Relaxed point defects in Ba2LuNbO6 (Fm-3m)

Each is one defect in a periodic cell, named by the atoms that it adds and removes. Nearby atoms may have rearranged, and its site needn't be the most stable one. Unless it was free, the lattice is the bulk crystal's, which may come from another functional.

One O vacancy (Ba12Lu6Nb6O35, charge +2), loosely relaxed in r2SCAN:
59
Lattice="8.3859 4.1929 -4.1929 4.1929 -8.3859 -4.1929 -4.1929 -4.1929 -8.3859" pbc="T T T"
Ba 6.27 -6.27 -14.66
Lu 4.195 -8.42 -12.591
O 6.386 -8.446 -12.634
O 2.012 -8.304 -12.594
O 8.375 -6.374 -12.586
O 4.181 -6.213 -12.576
O 6.201 -4.272 -12.569
Nb 4.214 -4.195 -12.582
O 4.335 -2.156 -12.573
O -0.008 -8.38 -10.578
O 4.186 -4.191 -10.569
Ba 2.164 -6.341 -10.548
Ba 6.305 -6.31 -10.504
Ba 2.165 -2.062 -10.524
Ba 2.087 -10.406 -10.4
O 4.174 -8.385 -10.399
O 8.42 -4.183 -10.389
Ba 6.278 -2.167 -10.42
O 4.344 -0.014 -10.425
O -0.265 -4.19 -10.318
Lu -0.011 -8.356 -8.379
Nb 4.22 -8.38 -8.379
O 4.176 -6.372 -8.385
O 8.428 -6.192 -8.375
O -0.274 -6.121 -8.386
Nb 0.158 -4.193 -8.389
O 2.016 -4.193 -8.384
Lu 4.242 -4.192 -8.392
O 6.398 -4.2 -8.386
Nb 8.38 -4.192 -8.391
O 10.444 -4.19 -8.385
Lu 12.488 -4.193 -8.388
O -0.274 -2.265 -8.392
O 8.412 -2.193 -8.4
O 4.192 -2.013 -8.388
Nb 4.214 0.001 -8.387
O 2.189 -8.337 -8.348
O 6.201 -0.009 -8.305
O -0.272 -4.195 -6.46
Ba 6.282 -6.231 -6.356
O 8.419 -4.208 -6.39
O 4.176 -0.003 -6.369
O 4.339 -8.373 -6.35
Ba 6.307 -2.076 -6.272
Ba 6.272 2.077 -6.317
Ba 2.148 -6.337 -6.242
O 4.181 -4.201 -6.211
Ba 2.165 -2.032 -6.235
O 8.383 0 -6.207
O 2.012 0.016 -4.272
O 4.347 -6.232 -4.205
Lu -0.012 -4.202 -4.226
O 2.19 -4.237 -4.244
Nb 4.219 -4.203 -4.203
O 4.171 -2.184 -4.2
O -0.004 -2.005 -4.199
Lu 4.194 0.009 -4.162
O 6.385 0.046 -4.142
Ba 2.087 -2.174 -2.177

One O vacancy (Ba12Lu6Nb6O35, charge +1, atomic moments summing to 0.4 μB), loosely relaxed in r2SCAN:
59
Lattice="8.3859 4.1929 -4.1929 4.1929 -8.3859 -4.1929 -4.1929 -4.1929 -8.3859" pbc="T T T"
Ba 6.279 -6.281 -14.668
Lu 4.198 -8.403 -12.59
O 6.381 -8.427 -12.605
O 2.007 -8.327 -12.595
O 8.38 -6.381 -12.584
O 4.185 -6.211 -12.575
Nb 4.205 -4.199 -12.58
O 6.2 -4.244 -12.565
O 4.26 -2.177 -12.576
O -0.005 -8.384 -10.578
O 4.19 -4.192 -10.569
Ba 2.137 -6.315 -10.523
Ba 6.301 -6.306 -10.499
Ba 2.136 -2.074 -10.508
Ba 6.288 -2.12 -10.461
Ba 2.101 -10.458 -10.447
O 4.167 -8.383 -10.401
O -0.159 -4.191 -10.361
O 8.414 -4.188 -10.391
O 4.266 -0.011 -10.405
Lu -0.004 -8.377 -8.384
O 2.184 -8.357 -8.368
Nb 4.206 -8.38 -8.386
O 4.174 -6.372 -8.392
O -0.149 -6.169 -8.384
O 8.422 -6.194 -8.381
Nb 0.073 -4.193 -8.388
O 1.995 -4.184 -8.39
Lu 4.22 -4.193 -8.39
O 6.396 -4.199 -8.389
Nb 8.39 -4.193 -8.389
O 10.444 -4.191 -8.385
Lu 12.56 -4.195 -8.387
O -0.166 -2.22 -8.393
O 8.408 -2.191 -8.396
O 4.197 -2.013 -8.385
Nb 4.205 -0.002 -8.384
O 6.2 -0.01 -8.331
O 4.266 -8.378 -6.369
O -0.152 -4.196 -6.413
O 8.414 -4.199 -6.388
O 4.179 -0.004 -6.372
Ba 2.135 -6.321 -6.263
Ba 6.288 -6.264 -6.321
Ba 2.136 -2.057 -6.265
Ba 6.302 -2.083 -6.276
Ba 6.279 2.087 -6.304
O 4.18 -4.193 -6.209
O 8.389 -0.001 -6.201
O 4.272 -6.212 -4.202
Lu -0.005 -4.197 -4.206
O 2.184 -4.22 -4.229
Nb 4.205 -4.196 -4.201
O 4.162 -2.181 -4.203
O 0 -2.003 -4.196
O 2.006 0.018 -4.249
Lu 4.196 0.008 -4.179
O 6.381 0.017 -4.162
Ba 2.102 -2.132 -2.127

One Lu vacancy (Ba12Lu5Nb6O36, charge -3), loosely relaxed in r2SCAN:
59
Lattice="8.3859 4.1929 -4.1929 4.1929 -8.3859 -4.1929 -4.1929 -4.1929 -8.3859" pbc="T T T"
Ba 6.402 -6.418 -14.801
O 2.011 -8.362 -12.571
Lu 4.193 -8.4 -12.592
O 6.376 -8.389 -12.563
O 8.375 -6.365 -12.557
O 4.187 -6.234 -12.563
Nb 4.209 -4.204 -12.597
O 6.213 -4.214 -12.567
O 4.189 -2.275 -12.587
Ba 1.982 -10.613 -10.613
O -0.002 -8.359 -10.56
O 4.192 -4.217 -10.569
Ba 2.236 -1.97 -10.61
Ba 6.17 -1.97 -10.609
Ba 2.096 -6.281 -10.483
Ba 6.289 -6.294 -10.474
O 4.212 -8.376 -10.426
O 0.018 -4.203 -10.398
O 8.378 -4.196 -10.406
O 4.198 0.002 -10.304
Lu 0 -8.382 -8.383
O 2.173 -8.387 -8.419
Nb 4.176 -8.404 -8.397
O 4.184 -6.376 -8.415
O 0.02 -6.212 -8.386
O 8.38 -6.204 -8.395
O -1.915 -4.197 -8.391
Nb 0.024 -4.195 -8.384
O 2.039 -4.188 -8.382
Lu 4.192 -4.195 -8.386
O 6.347 -4.2 -8.395
Nb 8.362 -4.192 -8.388
O 10.3 -4.186 -8.381
O 0.009 -2.182 -8.379
O 8.361 -2.174 -8.391
O 4.205 -2.011 -8.356
Nb 4.21 0.017 -8.376
O 6.213 0.003 -8.354
O 4.188 -8.391 -6.468
O 0.01 -4.19 -6.367
O 8.365 -4.181 -6.376
Ba 2.095 -2.095 -6.297
Ba 6.291 -2.103 -6.286
O 4.177 -0.01 -6.346
Ba 2.221 -6.417 -6.162
Ba 6.151 -6.416 -6.163
O 4.196 -4.167 -6.204
O 8.389 -0.029 -6.214
Ba 6.402 2.221 -6.163
O 4.196 -6.112 -4.187
Lu 0 -4.197 -4.197
O 2.173 -4.174 -4.207
Nb 4.176 -4.184 -4.175
O 4.2 -2.154 -4.209
O 0.011 -2.021 -4.216
O 2.011 0.003 -4.209
Lu 4.192 0.012 -4.18
O 6.375 -0.026 -4.2
Ba 1.98 -1.965 -1.966

One Nb vacancy (Ba12Lu6Nb5O36, charge -5), loosely relaxed in r2SCAN:
59
Lattice="8.3859 4.1929 -4.1929 4.1929 -8.3859 -4.1929 -4.1929 -4.1929 -8.3859" pbc="T T T"
Lu 8.412 -8.355 -16.706
Ba 6.277 -6.287 -14.693
Lu 4.166 -8.415 -12.652
O 1.996 -8.357 -12.618
O 6.374 -8.403 -12.616
O 8.344 -6.375 -12.622
O 4.191 -6.205 -12.617
Nb 4.191 -4.193 -12.581
O 6.155 -4.194 -12.575
Lu 8.311 -4.18 -12.593
O 4.192 -2.18 -12.545
O -0.021 -8.39 -10.578
O 4.182 -8.388 -10.592
O 4.189 -4.152 -10.569
Ba 2.103 -2.099 -10.468
Ba 6.281 -2.08 -10.486
O 0.018 -4.186 -10.391
O 8.348 -4.158 -10.399
O 4.164 -0.038 -10.354
Ba 2.301 -10.276 -10.284
Ba 2.282 -6.504 -10.268
Ba 6.046 -6.52 -10.254
O 1.987 -8.396 -8.382
O -0.013 -6.195 -8.376
O 4.18 -6.183 -8.388
O -1.999 -4.221 -8.352
Nb -0.001 -4.199 -8.395
O 6.373 -4.162 -8.375
Nb 8.385 -4.231 -8.428
O 10.396 -4.176 -8.352
O 1.996 -4.15 -8.409
Lu 4.165 -4.123 -8.358
O -0.008 -2.197 -8.425
O 8.353 -2.229 -8.357
O 4.225 -1.964 -8.422
Lu 8.41 -0.071 -8.418
Nb 4.192 0.04 -8.35
O 6.203 -0.028 -8.402
O 8.422 -6.203 -8.349
Ba 2.304 -6.494 -6.497
Ba 6.08 -6.499 -6.491
Ba 6.53 2.331 -6.521
O -0.001 -4.225 -6.393
O 8.41 -4.156 -6.425
O 4.228 -0.034 -6.379
Ba 6.3 -2.111 -6.29
O 4.2 -8.383 -6.186
O 4.192 -4.159 -6.19
O 8.388 -0.038 -6.209
Ba 1.89 -1.893 -6.087
O 4.198 -6.187 -4.155
O 2.194 -4.234 -4.174
Nb 4.192 -4.186 -4.188
O 0.012 -2.203 -4.196
O 4.205 -2.19 -4.207
O 2.203 0.01 -4.204
Lu 4.265 -0.012 -4.183
O 6.42 0.006 -4.203
Ba 1.909 -1.876 -2.312

One Nb vacancy (Ba12Lu6Nb5O36, charge -4, atomic moments summing to 0.9 μB), loosely relaxed in r2SCAN:
59
Lattice="8.3859 4.1929 -4.1929 4.1929 -8.3859 -4.1929 -4.1929 -4.1929 -8.3859" pbc="T T T"
Ba 6.282 -6.287 -14.689
Lu 4.168 -8.409 -12.651
O 2 -8.353 -12.614
O 6.376 -8.416 -12.602
O 8.344 -6.377 -12.616
O 4.201 -6.206 -12.611
Nb 4.191 -4.193 -12.582
O 6.162 -4.185 -12.583
Lu 8.313 -4.18 -12.593
O 4.181 -2.179 -12.552
Lu 4.216 0.024 -12.513
O -0.012 -8.392 -10.579
O 4.185 -8.388 -10.582
O 4.196 -4.157 -10.568
Ba 2.1 -2.101 -10.471
Ba 6.282 -2.082 -10.49
O 0.01 -4.185 -10.39
O 8.35 -4.163 -10.397
O 4.148 -0.031 -10.364
Ba 2.279 -10.3 -10.304
Ba 2.254 -6.474 -10.296
Ba 6.078 -6.491 -10.281
O 1.995 -8.396 -8.381
O -0.006 -6.195 -8.374
O 4.183 -6.194 -8.388
O 8.424 -6.201 -8.354
O -2.003 -4.226 -8.356
Nb -0.001 -4.196 -8.391
O 6.374 -4.175 -8.365
Nb 8.384 -4.229 -8.425
O 10.394 -4.163 -8.368
O 2 -4.15 -8.413
Lu 4.167 -4.124 -8.364
O -0.016 -2.193 -8.421
O 8.336 -2.216 -8.367
O 4.242 -1.975 -8.41
Lu 8.408 -0.067 -8.413
Nb 4.192 0.038 -8.353
O 6.202 -0.016 -8.412
Ba 2.279 -6.466 -6.478
Ba 6.106 -6.473 -6.469
Ba 6.498 2.3 -6.497
O 0.004 -4.219 -6.389
O 8.427 -4.162 -6.415
O 4.226 -0.028 -6.38
Ba 6.295 -2.109 -6.286
O 4.196 -8.382 -6.196
O 4.186 -4.166 -6.195
O 8.381 -0.034 -6.21
Ba 1.911 -1.92 -6.107
O 4.205 -6.191 -4.161
O 2.19 -4.236 -4.17
Nb 4.191 -4.189 -4.193
O 0.01 -2.191 -4.194
O 4.196 -2.191 -4.21
O 2.194 0.01 -4.203
Lu 4.262 -0.012 -4.183
O 6.413 -0.004 -4.196
Ba 1.936 -1.908 -2.285

One interstitial Ba atom (Ba13Lu6Nb6O36, charge +2), loosely relaxed in r2SCAN:
61
Lattice="8.3859 4.1929 -4.1929 4.1929 -8.3859 -4.1929 -4.1929 -4.1929 -8.3859" pbc="T T T"
Ba 6.323 -6.266 -14.686
Ba 2.088 -10.505 -13.337
O 4.093 -2.197 -12.701
Lu 4.232 -8.371 -12.609
O 6.382 -8.373 -12.646
O 8.379 -6.386 -12.627
O 4.284 -6.218 -12.608
Nb 4.191 -4.184 -12.614
Lu 4.168 -0.079 -12.551
O 6.211 -4.152 -12.506
O 2.002 -8.241 -12.378
Ba 6.327 -6.301 -10.844
O -0.115 -8.297 -10.569
O 4.122 -4.119 -10.619
Ba 2.143 -6.304 -10.526
Ba 2.034 -2.117 -10.5
Ba 6.292 -2.104 -10.506
O 4.169 -8.462 -10.431
O -0.138 -4.023 -10.393
O 8.548 -4.034 -10.434
O 4.216 -0.126 -10.385
Ba 2.066 -10.555 -10.178
O 8.579 -6.193 -8.658
O 6.422 -4.078 -8.689
O 4.06 -6.411 -8.631
Nb 4.148 -8.47 -8.465
O 0.139 -6.221 -8.522
Lu 4.183 -4.165 -8.452
Nb 8.492 -4.113 -8.479
O 2.185 -8.498 -8.386
Lu 0.002 -8.365 -8.408
O 2.051 -4.214 -8.416
Nb 4.201 -0.074 -8.397
O 6.214 -0.017 -8.399
Lu 8.406 -0.04 -8.376
Nb 0.1 -4.293 -8.334
O 10.429 -4.149 -8.307
O 4.18 -2.042 -8.303
O -1.975 -4.392 -8.216
O 0.147 -2.228 -8.18
O 8.444 -2.192 -8.24
Ba 6.335 -6.305 -7.685
O 4.369 -8.208 -6.424
O 0.075 -4.356 -6.365
O 8.177 -4.436 -6.44
O 4.205 0.006 -6.418
Ba 2.237 -6.291 -6.318
Ba 6.32 -2.18 -6.299
Ba 2.081 -2.094 -6.318
Ba 6.282 2.029 -6.319
O 4.415 -4.417 -6.186
O 8.475 -0.016 -6.215
O 2.008 -0.19 -4.407
O 2.187 -4.148 -4.319
O 4.169 -2.184 -4.286
O 6.391 -0.133 -4.26
O -0.045 -2.052 -4.16
Lu 4.267 -0.055 -4.245
Nb 4.121 -4.122 -4.15
O 4.073 -6.204 -3.935
Ba 2.091 -2.033 -2.092

One interstitial Ba atom (Ba13Lu6Nb6O36, charge +1, atomic moments summing to 0.9 μB), loosely relaxed in r2SCAN:
61
Lattice="8.3859 4.1929 -4.1929 4.1929 -8.3859 -4.1929 -4.1929 -4.1929 -8.3859" pbc="T T T"
Ba 6.313 -6.274 -14.703
Ba 2.096 -10.527 -13.361
O 4.098 -2.198 -12.696
Lu 4.231 -8.374 -12.604
O 6.38 -8.369 -12.648
O 8.38 -6.386 -12.634
O 4.284 -6.221 -12.609
Nb 4.189 -4.184 -12.617
O 6.213 -4.155 -12.509
Lu 4.158 -0.075 -12.549
O 2.007 -8.266 -12.366
Ba 6.332 -6.297 -10.859
O -0.125 -8.299 -10.571
O 4.11 -4.119 -10.624
Ba 2.139 -6.308 -10.515
Ba 2.032 -2.114 -10.505
Ba 6.295 -2.106 -10.505
O 4.2 -8.435 -10.427
O 8.526 -4.066 -10.439
O -0.116 -4.033 -10.392
O 4.219 -0.122 -10.384
Ba 2.089 -10.539 -10.173
O 6.385 -4.032 -8.682
O 4.036 -6.38 -8.623
O 8.617 -6.226 -8.649
Nb 4.168 -8.448 -8.456
O 0.124 -6.23 -8.515
Lu 4.174 -4.162 -8.453
Nb 8.468 -4.134 -8.476
O 2.18 -8.485 -8.398
Lu 0.01 -8.366 -8.41
O 2.047 -4.211 -8.401
Nb 4.204 -0.073 -8.398
O 6.218 -0.025 -8.393
Lu 8.409 -0.042 -8.376
Nb 0.096 -4.292 -8.332
O 10.434 -4.149 -8.299
O 4.164 -2.035 -8.3
O -1.992 -4.404 -8.225
O 0.147 -2.212 -8.174
O 8.45 -2.183 -8.231
Ba 6.34 -6.284 -7.733
O 4.352 -8.212 -6.411
O 8.178 -4.433 -6.423
O 0.057 -4.341 -6.362
O 4.202 0.009 -6.42
Ba 2.214 -6.309 -6.315
Ba 6.325 -2.183 -6.316
Ba 2.081 -2.094 -6.305
Ba 6.29 2.045 -6.322
O 4.406 -4.409 -6.185
O 8.479 -0.01 -6.215
O 2.038 -0.212 -4.39
O 2.19 -4.157 -4.319
O 4.191 -2.193 -4.287
O 6.396 -0.139 -4.275
Nb 4.129 -4.13 -4.156
O -0.044 -2.057 -4.156
Lu 4.268 -0.057 -4.242
O 4.085 -6.206 -3.938
Ba 2.09 -2.032 -2.093

One interstitial Lu atom (Ba12Lu7Nb6O36, charge +3), loosely relaxed in r2SCAN:
61
Lattice="8.3859 4.1929 -4.1929 4.1929 -8.3859 -4.1929 -4.1929 -4.1929 -8.3859" pbc="T T T"
Ba 6.313 -6.298 -14.845
O 4.248 -6.165 -12.803
O 6.417 -8.369 -12.71
O 8.582 -6.36 -12.661
O 6.225 -4.044 -12.707
Nb 4.159 -4.129 -12.612
Lu 4.174 -0.04 -12.573
Lu 4.235 -8.342 -12.511
O 2.04 -8.362 -12.432
O 4.16 -2.198 -12.339
Ba 6.489 -6.138 -11.422
O -0.066 -8.471 -10.585
O 4.315 -4.473 -10.558
Ba 2.02 -10.56 -10.494
Ba 2.15 -6.226 -10.489
Ba 6.294 -2.132 -10.508
O 8.399 -4.132 -10.404
Ba 2.075 -2.064 -10.425
O 4.246 0.064 -10.414
O 0.101 -4.004 -10.333
O 4.657 -7.859 -10.186
Lu 5.973 -6.484 -8.861
O 2.223 -8.32 -8.636
Lu 0.076 -8.285 -8.456
O 8.158 -6.26 -8.524
O 0.082 -6.163 -8.506
O 4.227 -2.015 -8.503
O 6.317 -4.357 -8.364
O -2.018 -4.21 -8.44
Nb 8.371 -4.199 -8.372
Nb 4.269 -0.059 -8.428
Lu 8.384 -0.025 -8.387
Nb 4.064 -8.561 -8.266
O 10.331 -4.303 -8.32
Nb 0.014 -4.181 -8.34
O 2.008 -4.138 -8.269
Lu 4.123 -4.132 -8.333
O 8.32 -2.239 -8.268
O 6.22 -0.051 -8.321
O -0.011 -2.14 -8.154
O 4.171 -6.368 -7.9
O 3.963 -8.713 -6.362
O -0.074 -4.36 -6.359
O 4.094 -0.03 -6.392
O 8.331 -4.337 -6.347
Ba 2.125 -2.055 -6.281
Ba 6.317 -2.115 -6.25
Ba 2.07 -6.249 -6.247
O 4.269 -3.993 -6.152
O 8.342 0.217 -6.202
Ba 6.136 1.999 -6.232
Ba 6.365 -6.224 -5.875
O 0.001 -2.022 -4.474
O 4.175 -6.215 -4.283
O 2.176 -4.234 -4.229
Nb 4.186 -4.161 -4.17
O 6.372 0.009 -4.174
Lu 4.213 -0.048 -4.118
O 4.156 -2.175 -4.047
O 1.993 0.018 -3.814
Ba 2.138 -2.114 -2.05

One interstitial Lu atom (Ba12Lu7Nb6O36, charge +2, atomic moments summing to 0.9 μB), loosely relaxed in r2SCAN:
61
Lattice="8.3859 4.1929 -4.1929 4.1929 -8.3859 -4.1929 -4.1929 -4.1929 -8.3859" pbc="T T T"
Ba 6.299 -6.297 -14.838
O 4.254 -6.16 -12.805
O 6.415 -8.362 -12.709
O 8.554 -6.366 -12.65
O 6.222 -4.04 -12.695
Nb 4.162 -4.121 -12.612
Lu 4.175 -0.029 -12.571
Lu 4.238 -8.331 -12.496
O 2.044 -8.38 -12.413
O 4.163 -2.189 -12.351
Ba 6.486 -6.099 -11.371
O -0.105 -8.487 -10.591
O 4.268 -4.431 -10.569
Ba 2.041 -10.54 -10.46
Ba 2.172 -6.242 -10.474
Ba 6.288 -2.119 -10.504
O 8.413 -4.121 -10.413
Ba 2.086 -2.057 -10.426
O 4.25 0.067 -10.408
O 0.138 -3.986 -10.33
O 4.672 -7.862 -10.248
Lu 5.928 -6.6 -8.826
O 2.185 -8.352 -8.686
Lu 0.092 -8.282 -8.467
O 8.159 -6.271 -8.546
O 0.077 -6.156 -8.53
O 4.226 -2.014 -8.517
O 6.312 -4.401 -8.413
O -2.013 -4.204 -8.446
Nb 8.355 -4.214 -8.377
Nb 4.259 -0.049 -8.417
O 10.323 -4.303 -8.306
Nb 0.021 -4.178 -8.342
Lu 4.134 -4.137 -8.327
O 8.299 -2.248 -8.276
O 6.213 -0.062 -8.307
Nb 4.082 -8.519 -8.243
O 2.009 -4.122 -8.241
O -0.011 -2.135 -8.154
O 4.114 -6.329 -7.896
O -0.087 -4.385 -6.366
O 8.317 -4.335 -6.352
O 4.098 -0.047 -6.386
O 3.963 -8.684 -6.323
Ba 6.322 -2.103 -6.252
Ba 6.178 2.039 -6.277
Ba 2.069 -6.262 -6.244
Ba 2.102 -2.041 -6.25
O 8.359 0.199 -6.21
O 4.3 -3.976 -6.149
Ba 6.363 -6.216 -5.872
O -0.014 -2.051 -4.494
O 4.172 -6.213 -4.288
O 2.179 -4.234 -4.253
Lu -0.005 -4.189 -4.204
Nb 4.184 -4.159 -4.17
O 6.382 0.008 -4.207
Lu 4.233 -0.048 -4.115
O 4.204 -2.182 -4.027
O 2.059 -0.075 -3.784
Ba 2.118 -2.11 -2.058

One interstitial Nb atom (Ba12Lu6Nb7O36, charge +5), loosely relaxed in r2SCAN:
61
Lattice="8.3859 4.1929 -4.1929 4.1929 -8.3859 -4.1929 -4.1929 -4.1929 -8.3859" pbc="T T T"
Ba 6.343 -6.299 -14.626
O 4.231 -6.221 -12.725
O 6.214 -4.179 -12.706
Lu 4.231 -8.395 -12.565
Nb 4.208 -4.19 -12.578
O 6.425 -8.449 -12.476
O 1.982 -8.259 -12.468
O 8.452 -6.387 -12.512
O 4.211 -2.215 -12.498
Lu 4.176 -0.073 -12.548
Ba 6.273 -6.231 -10.942
O 4.368 -4.341 -10.555
O 0.067 -8.503 -10.498
Ba 2.145 -6.327 -10.488
Ba 6.212 -2.106 -10.498
Ba 2.003 -10.479 -10.356
O 4.094 -8.238 -10.358
O 8.242 -3.974 -10.369
Ba 2.118 -2.126 -10.42
O 4.079 -0.023 -10.396
O 8.307 -6.316 -8.934
O -0.018 -6.11 -8.703
O 6.236 0.031 -8.606
O 10.376 -4.351 -8.518
O 2.007 -4.243 -8.53
O 4.311 -2.09 -8.472
Nb 4.114 -8.46 -8.406
Lu -0.011 -8.304 -8.361
Lu 4.212 -4.23 -8.375
Nb 8.489 -4.091 -8.415
Nb 4.247 -0.058 -8.419
O 2.228 -8.258 -8.256
O 0.027 -2.233 -8.257
Lu 8.363 0 -8.311
O 4.662 -6.441 -8.156
O 6.455 -4.627 -8.198
O -1.981 -4.185 -8.225
Nb 0.019 -4.216 -8.172
O 8.37 -2.212 -8.229
Nb 6.707 -6.665 -7.971
O 4.483 -0.253 -6.451
O 4.393 -8.429 -6.409
O 8.435 -4.437 -6.431
O 0.182 -4.407 -6.329
Ba 6.371 -2.239 -6.287
Ba 2.154 -2.108 -6.341
Ba 6.304 2.056 -6.334
Ba 2.21 -6.277 -6.209
O 8.195 0.078 -6.178
O 4.132 -4.165 -6.098
Ba 6.057 -6.106 -5.405
O 2.147 0.1 -4.7
Lu 4.445 -0.215 -4.377
O 0.08 -1.985 -4.279
O 4.024 -6.228 -4.058
O 2.135 -4.193 -4.044
Nb 4.064 -4.123 -4.047
O 4.071 -2.182 -3.921
O 6.425 -0.019 -3.92
O 3.555 0.702 -2.503
Ba 2.046 -2.061 -2.018

One interstitial Nb atom (Ba12Lu6Nb7O36, charge +4, atomic moments summing to 0.9 μB), loosely relaxed in r2SCAN:
61
Lattice="8.3859 4.1929 -4.1929 4.1929 -8.3859 -4.1929 -4.1929 -4.1929 -8.3859" pbc="T T T"
Ba 6.342 -6.285 -14.649
O 4.252 -6.224 -12.71
O 6.221 -4.17 -12.698
Lu 4.233 -8.387 -12.568
Nb 4.208 -4.193 -12.573
O 6.42 -8.439 -12.496
O 1.985 -8.226 -12.499
O 8.454 -6.379 -12.531
O 4.195 -2.215 -12.5
Lu 4.187 -0.077 -12.542
Ba 6.319 -6.26 -10.931
O 4.365 -4.329 -10.565
O 0.084 -8.495 -10.513
Ba 2.157 -6.333 -10.496
Ba 6.22 -2.134 -10.474
O 4.063 -8.285 -10.376
O 8.289 -3.944 -10.385
Ba 2.078 -2.136 -10.444
O 4.07 -0.013 -10.398
Ba 2.009 -10.472 -10.323
O 8.364 -6.247 -8.855
O -0.001 -6.118 -8.722
O 2.003 -4.243 -8.568
O 6.235 0.017 -8.603
O 10.397 -4.31 -8.504
O 4.292 -2.077 -8.466
Nb 4.137 -8.487 -8.415
Lu 0.007 -8.301 -8.375
Lu 4.193 -4.223 -8.377
Nb 8.496 -4.117 -8.417
Nb 4.25 -0.065 -8.422
O 2.23 -8.271 -8.27
O 6.416 -4.534 -8.257
Lu 8.373 -0.029 -8.305
O 4.549 -6.417 -8.213
O -1.959 -4.235 -8.161
O 0.065 -2.253 -8.199
O 8.351 -2.222 -8.218
Nb 0.05 -4.246 -8.145
Nb 6.597 -6.573 -8.003
O 4.375 -8.437 -6.405
O 8.427 -4.423 -6.424
O 4.433 -0.203 -6.448
O 0.236 -4.46 -6.312
Ba 6.353 -2.228 -6.274
Ba 2.157 -2.094 -6.313
Ba 6.292 2.053 -6.328
Ba 2.259 -6.321 -6.221
O 8.203 0.072 -6.176
O 4.117 -4.156 -6.117
Ba 6.176 -6.208 -5.325
O 2.069 0.027 -4.61
O 0.027 -2.018 -4.28
Lu 4.392 -0.163 -4.343
O 4.008 -6.221 -4.076
Nb 4.091 -4.135 -4.081
O 2.143 -4.151 -4.03
O 4.1 -2.179 -3.965
O 6.418 -0.039 -3.954
O 3.547 0.712 -2.532
Ba 2.077 -2.047 -2.051

O in place of one Ba atom (Ba11Lu6Nb6O37, charge -2), loosely relaxed in r2SCAN:
60
Lattice="8.3859 4.1929 -4.1929 4.1929 -8.3859 -4.1929 -4.1929 -4.1929 -8.3859" pbc="T T T"
Ba 6.193 -6.213 -14.684
O 8.617 -7.47 -14.521
O 6.391 -8.297 -12.805
Lu 0.057 -12.49 -12.57
O 1.997 -8.273 -12.567
O 4.2 -6.178 -12.618
Nb 4.2 -4.147 -12.599
O 4.204 -2.163 -12.649
Lu 4.171 -8.399 -12.537
O 6.218 -4.185 -12.487
O 8.354 -6.333 -12.17
O -0.164 -8.409 -10.591
O 4.112 -4.161 -10.589
Ba 2.078 -6.268 -10.48
Ba 6.287 -6.256 -10.455
Ba 2.058 -2.109 -10.458
Ba 6.426 -2.145 -10.529
O 4.385 -8.249 -10.377
O 0.126 -4.154 -10.416
O 8.528 -4.042 -10.377
O 4.309 -0.568 -10.421
O -1.98 -4.215 -8.563
O -0.023 -6.216 -8.482
O 8.417 -6.162 -8.454
O 6.403 -4.135 -8.511
Lu 0.062 -8.432 -8.432
Nb 4.184 -8.375 -8.403
O 2.218 -8.231 -8.412
O 2.02 -4.273 -8.364
Nb -0.019 -4.166 -8.377
Nb 8.423 -4.151 -8.377
Lu 4.194 -4.143 -8.385
O 0.137 -2.19 -8.417
Nb 4.205 0.066 -8.358
O 4.268 -6.332 -8.299
O 8.405 -2.144 -8.305
O 4.084 -1.992 -8.255
O 10.428 -4.165 -8.216
O 6.17 -0.078 -8.239
O 4.11 -8.398 -6.352
O 0.007 -4.338 -6.41
O 8.261 -4.228 -6.371
O 4.036 -0.061 -6.376
Ba 6.263 -6.265 -6.296
Ba 2.135 -6.241 -6.33
Ba 2.115 -2.11 -6.283
Ba 6.265 -2.092 -6.28
Ba 6.322 2.146 -6.296
O 4.262 -4.066 -6.215
O 8.476 0.044 -6.227
O 4.125 -6.145 -4.447
O 2.164 -4.13 -4.306
O 6.381 0.026 -4.31
Nb 4.215 -4.21 -4.177
Lu -0.042 -4.121 -4.249
O 4.168 -2.155 -4.151
Lu 4.183 0.015 -4.196
O 0.065 -1.958 -4.147
O 2.022 0.064 -4.049
Ba 2.115 -2.071 -2.118

O in place of one Ba atom (Ba11Lu6Nb6O37, charge -4), loosely relaxed in r2SCAN:
60
Lattice="8.3859 4.1929 -4.1929 4.1929 -8.3859 -4.1929 -4.1929 -4.1929 -8.3859" pbc="T T T"
Lu 8.458 -8.261 -16.402
Ba 6.104 -6.187 -14.682
O 8.424 -7.099 -14.489
O 4.208 -2.181 -12.771
O 6.383 -8.345 -12.725
O 1.994 -8.258 -12.629
O 4.217 -6.185 -12.584
O 6.229 -4.18 -12.587
Nb 4.199 -4.124 -12.596
Lu 4.163 -8.391 -12.538
O 8.376 -6.338 -12.126
O -0.071 -8.217 -10.606
O 4.203 -4.165 -10.603
Ba 2.09 -6.282 -10.48
Ba 6.326 -6.331 -10.497
Ba 2.015 -2.154 -10.465
Ba 6.46 -2.178 -10.516
O 4.333 -8.277 -10.371
O 0.011 -4.249 -10.411
O 8.523 -4.106 -10.381
O 4.267 -1.051 -10.385
Nb 4.232 0.104 -8.687
Lu 0.068 -8.483 -8.467
O 2.027 -4.241 -8.472
O 6.412 -4.175 -8.47
O 0.076 -2.195 -8.476
O 2.215 -8.254 -8.37
O 0.008 -6.222 -8.404
O 8.448 -6.166 -8.393
O -1.987 -4.241 -8.447
Nb -0.012 -4.187 -8.375
Nb 8.427 -4.165 -8.376
Lu 4.205 -4.117 -8.401
O 8.401 -2.145 -8.384
O 6.192 -0.061 -8.359
Nb 4.188 -8.36 -8.342
O 4.229 -6.322 -8.339
O 10.438 -4.145 -8.248
O 4.143 -2.001 -8.119
O 0.116 -4.279 -6.41
O 8.313 -4.178 -6.374
O 4.141 -0.005 -6.364
O 4.191 -8.314 -6.343
Ba 2.161 -6.271 -6.299
Ba 6.233 -6.285 -6.257
Ba 2.177 -2.014 -6.336
Ba 6.197 -2.015 -6.33
Ba 6.287 2.104 -6.306
O 4.189 -4.137 -6.232
O 8.35 -0.018 -6.242
O 4.155 -6.129 -4.429
Lu -0.04 -4.1 -4.262
O 4.146 -2.146 -4.268
O 2.163 -4.152 -4.216
Nb 4.205 -4.2 -4.18
Lu 4.186 0.013 -4.247
O 6.382 0.006 -4.186
O 0.08 -1.952 -4.082
O 2.028 0.097 -4.104
Ba 2.1 -2.033 -2.086
